Relaxed crystal structures

Cu2ZrGa (P63/mmc), relaxed in r2SCAN:
{"group": "P6_3/mmc", "cell": {"a": 4.171, "c": 8.027}, "sites": [["Cu", "4f", "1/3", "2/3", 0.5903], ["Zr", "2c", "1/3", "2/3", 0.25], ["Ga", "2a", 0, 0, 0]]}

Cu2ZrGa (Fm-3m), relaxed in r2SCAN:
{"group": "Fm-3m", "cell": {"a": 6.18}, "sites": [["Zr", "4a", 0, 0, 0], ["Ga", "4b", 0.5, 0.5, 0.5], ["Cu", "8c", 0.25, 0.25, 0.25]]}

HfZr4N5 (I4/m), relaxed in PBEsol:
{"group": "I4/m", "cell": {"a": 7.185, "c": 4.539}, "sites": [["Hf", "2a", 0, 0, 0], ["Zr", "8h", 0.1999, 0.4013, 0], ["N", "2b", 0, 0, 0.5], ["N", "8h", 0.0989, 0.7043, 0]]}
